Relaxed surfaces of CaUPt2Ge2 (Imm2)

Miller indices refer to the conventional cell with roughly a = 4.3 Å, b = 7.2 Å, c = 7.7 Å. A slab's termination, or an adsorbate's site, needn't be the most stable one. Unless it was free, the lattice is the bulk crystal's, which may come from another functional.

A (011) slab (4 Ca, 8 Ge, 8 Pt and 4 U atoms), relaxed in r2SCAN with the first 12 atoms held:
24
Lattice="5.6689 0 0 -2.2745 8.0983 0 0 0 23.7288" pbc="T T F"
Ge 4.415 2.912 9.753
Ge 0.443 6.961 9.753
Ca 5.642 0.011 10.627
Ca 1.671 4.06 10.627
Pt 2.887 1.173 10.801
Pt -1.085 5.222 10.801
Ge 1.496 1.748 12.93
U 4.233 2.982 12.928
Ge 3.193 5.797 12.93
U 0.261 7.031 12.928
Pt 5.31 0.144 13.601
Pt 1.338 4.193 13.601
Ge 2.599 3.667 7.689
Ge -1.373 7.716 7.689
U 3.636 0.862 7.772
U -0.335 4.911 7.772
Pt 0.716 2.074 8.323
Pt 2.413 6.123 8.323
Ge 3.358 0.966 15.086
Ge -0.614 5.015 15.086
Pt 3.558 3.261 15.741
Pt -0.413 7.31 15.741
Ca 0.642 2.105 15.853
Ca 2.34 6.154 15.853

A (121) slab (8 Ca, 16 Ge, 16 Pt and 8 U atoms), relaxed in r2SCAN with the first 24 atoms held:
48
Lattice="8.4117 0 0 3.0445 10.9275 0 0 0 24.4876" pbc="T T F"
Pt 1.758 2.507 10.316
Pt 3.28 7.971 10.316
Pt 6.843 5.381 10.502
Pt 8.365 10.845 10.502
U 4.781 3.069 10.773
U 6.304 8.533 10.773
Ca 1.54 5.431 10.926
Ca 3.062 10.895 10.926
Ge 7.773 2.996 11.002
Ge 9.295 8.46 11.002
Ge 3.142 0.684 11.565
Ge 4.665 6.148 11.565
Pt 6.73 1.698 12.922
Pt 8.252 7.162 12.922
Pt 3.403 4.572 13.109
Pt 4.926 10.036 13.109
U 1.342 2.26 13.379
U 2.864 7.724 13.379
Ca 6.512 4.623 13.533
Ca 8.035 10.086 13.533
Ge 4.333 2.188 13.608
Ge 5.855 7.651 13.608
Ge 9.637 5.339 14.171
Ge 11.159 10.803 14.171
Pt 8.528 0.432 7.979
Pt 10.05 5.895 7.979
Pt 5.104 3.17 8.052
Pt 6.627 8.634 8.052
Ge 2.747 3.73 8.213
U 8.197 3.692 8.204
Ge 4.269 9.194 8.213
U 9.719 9.156 8.204
Ca 3.199 0.701 8.3
Ca 4.721 6.165 8.3
Ge 6.537 1.386 8.926
Ge 8.06 6.85 8.926
Pt 3.31 0.865 15.497
Pt 4.833 6.329 15.497
Pt 8.39 3.699 15.656
Pt 9.912 9.163 15.656
U 6.293 1.42 15.969
U 7.815 6.884 15.969
Ge 0.911 1.365 16.203
Ca 3.096 3.817 16.219
Ge 2.433 6.829 16.203
Ca 4.618 9.281 16.219
Ge 6.108 4.397 16.537
Ge 7.63 9.861 16.537

A (010) slab (6 Ca, 12 Ge, 12 Pt and 6 U atoms, net moment 0.4 μB), relaxed in r2SCAN with the first 16 atoms held:
36
Lattice="7.6184 0 0 0 8.7809 0 0 0 26.1632" pbc="T T F"
Ca 3.77 2.191 11.291
U 0.41 4.387 11.291
Ca 3.77 6.582 11.291
U 0.41 8.777 11.291
Ge 6.535 2.193 12.692
Ge 6.535 6.583 12.692
Pt 5.281 4.389 12.951
Pt 5.281 8.779 12.951
Pt 1.472 2.185 13.213
Pt 1.472 6.576 13.213
Ge 2.726 4.381 13.471
Ge 2.726 8.772 13.471
U 4.219 2.188 14.872
Ca 7.579 4.383 14.872
U 4.219 6.578 14.872
Ca 7.579 8.773 14.872
Ca 0.07 4.358 7.884
U 4.143 6.705 7.961
Ge 2.823 4.279 9.117
Ge 2.674 0.143 9.274
Pt 1.589 6.557 9.279
Pt 1.317 2.291 9.522
Pt 5.318 4.489 9.535
Ge 6.394 2.156 9.75
Pt 5.199 8.703 9.684
Ge 6.613 6.633 9.863
Ge 2.805 0.047 16.31
Ge 2.586 4.34 16.413
Pt 1.37 2.11 16.48
Pt 5.122 4.481 16.635
Pt 1.526 6.678 16.63
Ge 6.475 2.33 16.905
Pt 5.404 8.74 16.878
Ge 6.641 6.465 17.019
U 0.33 0.106 18.206
Ca 3.896 6.555 18.284
